Relaxed point defects in Mg2CdS3 (Cmc21)

Each is one defect in a periodic cell, named by the atoms that it adds and removes. Nearby atoms may have rearranged, and its site needn't be the most stable one. Unless it was free, the lattice is the bulk crystal's, which may come from another functional.

Na in place of one Mg atom (Cd8Mg15NaS24, charge +1), relaxed in r2SCAN:
48
Lattice="0 7.0453 -6.5722 0 7.0453 6.5722 12.2013 0 0" pbc="T T T"
S 8.142 5.941 -4.172
S 10.114 9.477 -4.182
S 6.09 9.305 -4.088
S 12.116 5.841 -4.028
S 3.935 5.892 -4.04
S 2.111 9.447 -3.592
Mg 1.952 4.599 -3.459
Mg 8.15 8.239 -3.359
Cd 6.08 4.708 -3.339
Mg 10.053 4.727 -3.295
Cd 12.141 8.282 -3.263
Mg 4.119 8.172 -3.197
S 0.357 2.254 -0.974
S 1.347 4.125 -1.04
S 8.464 1.101 -0.867
S 9.914 4.774 -0.866
S 8.163 8.156 -0.912
S 10.032 11.627 -0.901
S 6.064 4.649 -0.77
S 4.111 8.116 -0.78
S 2.111 11.8 -0.755
S 12.168 8.269 -0.694
S 6.109 11.79 -0.726
Mg 2.105 9.382 -0.259
Cd 6.283 2.179 -0.084
Mg 10.225 2.551 -0.038
Mg 8.003 5.914 0.003
Mg 10.079 9.33 -0.034
Cd 6.182 9.403 0.031
Mg 8.148 12.924 -0.029
Cd 11.964 5.889 0.082
Mg 4.337 5.963 0.138
Cd 12.111 12.401 0.131
Mg 4.116 12.939 0.072
Na 2.669 2.368 0.463
S 2.204 9.418 2.231
S 8.13 5.922 2.439
S 10.089 9.491 2.399
S 3.951 5.844 2.457
S 12.162 5.902 2.63
S 6.154 9.313 2.555
Cd 0.074 8.413 3.102
Mg 10.104 4.726 3.227
Mg 4.094 8.19 3.223
Cd 6.072 4.668 3.303
Mg 8.196 8.212 3.277
Mg 1.982 4.754 3.385
S 4.286 8.03 5.605

Na in place of one Mg atom (Cd8Mg15NaS24, charge +3), relaxed in r2SCAN:
48
Lattice="0 7.0453 -6.5722 0 7.0453 6.5722 12.2013 0 0" pbc="T T T"
S 8.075 5.884 -4.157
S 6.023 9.29 -4.226
S 3.883 5.759 -4.091
S 9.996 9.417 -4.077
S 12.177 5.765 -3.944
Mg 4.114 8.04 -3.439
Cd 6.04 4.592 -3.338
Mg 10.027 4.712 -3.348
Mg 8.003 8.162 -3.334
Mg 1.98 4.537 -3.232
Cd 12.001 8.193 -3.228
S 3.941 8.208 -1.028
S 10.019 4.681 -0.909
S 8.07 8.09 -0.909
S 2.099 11.682 -0.881
S 10.047 11.656 -0.856
S 4.131 1.049 -0.828
S 6.001 4.595 -0.768
S 6.073 11.772 -0.768
S 12.17 8.371 -0.7
S 1.825 4.523 -0.584
Cd 6.375 1.994 -0.298
Mg 8.008 5.811 -0.068
Mg 9.964 9.351 -0.115
Cd 11.936 5.969 0.038
Mg 4.233 6.075 -0.035
Mg 2.105 9.399 -0.018
Cd 6.065 9.371 -0.029
Mg 4.059 12.902 0.014
Mg 8.111 12.86 -0.006
Mg 9.967 2.558 0.13
S 1.138 2.715 0.24
Cd 12.172 12.303 0.184
Na 3.977 3.237 0.751
S 1.811 2.534 2.237
S 9.998 9.49 2.337
S 3.947 5.808 2.354
S 8.106 5.846 2.367
S 2.128 9.35 2.444
S 6.059 9.211 2.508
S 12.04 5.84 2.582
Cd 12.115 8.306 2.634
Mg 8.139 8.133 3.166
Cd 6.074 4.645 3.283
Mg 10.013 4.697 3.29
Mg 1.913 4.873 3.287
Mg 4.076 8.081 3.352
S 8.54 8.037 5.601

Na in place of one Mg atom (Cd8Mg15NaS24, charge +2, atomic moments summing to 0.6 μB), relaxed in r2SCAN:
48
Lattice="0 7.0453 -6.5722 0 7.0453 6.5722 12.2013 0 0" pbc="T T T"
S 8.122 5.897 -4.121
S 6.073 9.295 -4.12
S 10.081 9.407 -4.088
S 12.147 5.779 -3.975
S 3.958 5.866 -4.046
S 2.055 9.442 -4.003
Mg 2.015 4.555 -3.553
Cd 6.062 4.659 -3.29
Mg 10.051 4.691 -3.299
Mg 4.02 8.198 -3.343
Mg 8.086 8.192 -3.296
Cd 0.002 8.264 -3.295
S 1.217 4.031 -1.105
S 0.333 2.249 -1
S 8.482 1.06 -0.885
S 9.927 4.701 -0.86
S 4.109 8.29 -0.914
S 10.01 11.594 -0.853
S 4.098 1.121 -0.836
S 8.101 8.12 -0.847
S 2.098 11.738 -0.771
S 5.976 4.632 -0.711
S 12.195 8.241 -0.717
S 6.08 11.896 -0.736
Cd 6.311 2.069 -0.111
Mg 2.099 9.358 -0.147
Mg 8.01 5.834 -0.01
Mg 10.072 9.279 -0.047
Cd 6.168 9.528 0.027
Mg 8.146 12.91 0.024
Mg 10.142 2.516 0.092
Cd 11.894 5.903 0.141
Mg 4.051 12.998 0.07
Mg 4.663 6.357 0.244
Cd 12.109 12.322 0.166
Na 3.493 3.311 0.541
S 2.229 9.332 2.292
S 3.937 5.828 2.43
S 8.124 5.879 2.424
S 10.116 9.446 2.411
S 6.133 9.259 2.561
S 12.138 5.813 2.652
Cd 0.075 8.302 2.983
Cd 6.072 4.641 3.307
Mg 10.061 4.672 3.276
Mg 8.199 8.167 3.251
Mg 1.97 4.651 3.369
Mg 4.104 8.137 3.354

Na in place of one Mg atom (Cd16Mg31NaS48, charge -1), relaxed in r2SCAN:
96
Lattice="12.2013 -7.0453 0 -12.2013 -7.0453 0 0 -7.0453 -13.1444" pbc="T T T"
Na 2.076 -18.756 -13.139
S -3.99 -15.218 -10.698
S 4 -15.214 -10.696
S -2.102 -11.697 -10.694
S 2.105 -11.695 -10.699
S 10.094 -11.701 -10.694
S -4.002 -8.176 -10.699
S 4.008 -8.174 -10.695
S 0 -15.329 -10.591
S -6.091 -11.816 -10.59
S 6.106 -11.816 -10.58
S -0.004 -8.296 -10.588
S -10.086 -11.691 -10.501
Mg -2.042 -16.449 -9.868
Mg -4.047 -12.92 -9.864
Cd 0.003 -12.889 -9.874
Mg 4.049 -12.922 -9.866
Mg 8.16 -12.924 -9.863
Cd -6.109 -9.372 -9.879
Mg -2.052 -9.395 -9.871
Mg 2.055 -9.389 -9.873
Cd 6.106 -9.361 -9.879
Cd 0.012 -5.836 -9.858
Mg 2.052 -16.442 -9.835
Mg -8.148 -12.917 -9.831
S -2.1 -16.477 -7.412
S 2.103 -16.448 -7.38
S -8.172 -12.964 -7.374
S -3.992 -12.957 -7.411
S 8.208 -12.959 -7.411
S 4.002 -12.948 -7.415
S -2.107 -9.433 -7.421
S 2.105 -9.43 -7.418
S 0.002 -12.832 -7.31
S -6.095 -9.316 -7.31
S 6.114 -9.316 -7.316
S -0.016 -5.799 -7.276
Mg -4.042 -15.253 -6.571
Cd -0.004 -15.279 -6.571
Mg 4.058 -15.248 -6.575
Cd -6.085 -11.761 -6.565
Cd 6.108 -11.761 -6.595
Mg -10.145 -11.729 -6.609
Mg -2.05 -11.728 -6.582
Mg 2.054 -11.728 -6.568
Mg 10.147 -11.729 -6.564
Mg -4.045 -8.211 -6.573
Cd -0.004 -8.245 -6.587
Mg 4.061 -8.217 -6.578
S -2.109 -11.687 -4.144
S 2.105 -11.695 -4.125
S -8.195 -8.185 -4.137
S -4.001 -8.171 -4.124
S 4.02 -8.172 -4.141
S 8.205 -8.172 -4.123
S 2.104 -4.655 -4.141
S -2.103 -4.648 -4.119
S 0.001 -15.344 -4.024
S -6.092 -11.806 -4.011
S 6.119 -11.801 -4.046
S -0.014 -8.287 -4.037
Mg -4.039 -12.916 -3.286
Cd -0.004 -12.886 -3.274
Mg 4.069 -12.924 -3.298
Mg -10.145 -9.401 -3.292
Cd -6.103 -9.356 -3.279
Mg -2.052 -9.399 -3.282
Mg 2.055 -9.377 -3.299
Cd 6.101 -9.366 -3.278
Mg 10.153 -9.395 -3.281
Mg -4.048 -5.872 -3.283
Mg 4.049 -5.876 -3.297
Cd 0.006 -5.844 -3.296
S 2.113 -9.248 -0.913
S -8.056 -6.003 -0.913
S -0.134 -12.906 -0.775
S -2.099 -9.432 -0.835
S -3.967 -5.915 -0.84
S 4.011 -5.871 -0.847
S 8.173 -5.917 -0.841
S -2.124 -2.405 -0.839
S 2.106 -2.384 -0.841
S -6.074 -9.335 -0.724
S 6.1 -9.315 -0.724
S -0.005 -5.758 -0.739
Mg -2.074 -11.746 -0.011
Mg -8.129 -8.212 -0.016
Mg -4.036 -8.206 -0.008
Cd 0.017 -8.226 -0.026
Mg 4.044 -8.176 -0.018
Mg 8.151 -8.211 -0.008
Cd -6.098 -4.739 -0.024
Mg -2.051 -4.683 -0.002
Mg 2.053 -4.677 -0.011
Cd 6.104 -4.719 -0.001
Cd -0.014 -1.193 -0.02
